Relaxed surfaces of Ba7In3O2 (Cmmm)

Miller indices refer to the conventional cell with roughly a = 5.5 Å, b = 27.0 Å, c = 5.6 Å. A slab's termination, or an adsorbate's site, needn't be the most stable one. Unless it was free, the lattice is the bulk crystal's, which may come from another functional.

A (010) slab (Ba7In3O2, net moment 0.6 μB), relaxed in r2SCAN with the first 3 atoms held:
12
Lattice="5.395 0 0 0 5.5939 0 0 0 26.5164" pbc="T T F"
Ba 2.697 2.797 12.942
O 2.697 0 13.008
Ba 0 0 13.118
Ba 0 0 7.493
In 2.697 2.797 8.224
In 0 2.797 10.189
Ba 2.697 0 10.364
Ba 2.697 0 15.823
In 0 2.797 15.876
O 2.697 0 18.383
Ba 2.697 2.797 18.464
Ba 0 0 18.725

A (010) slab (Ba7In3O2, net moment 2.3 μB), relaxed in r2SCAN:
12
Lattice="5.395 0 0 0 5.5939 0 0 0 26.9067" pbc="T T F"
Ba 2.697 0 7.972
In 0 2.797 8.415
O 2.697 0 10.622
Ba 0 0 10.787
Ba 2.697 2.797 10.784
Ba 2.697 0 13.453
In 0 2.797 13.453
Ba 0 0 16.12
Ba 2.697 2.797 16.123
O 2.697 0 16.285
In 0 2.797 18.491
Ba 2.697 0 18.935
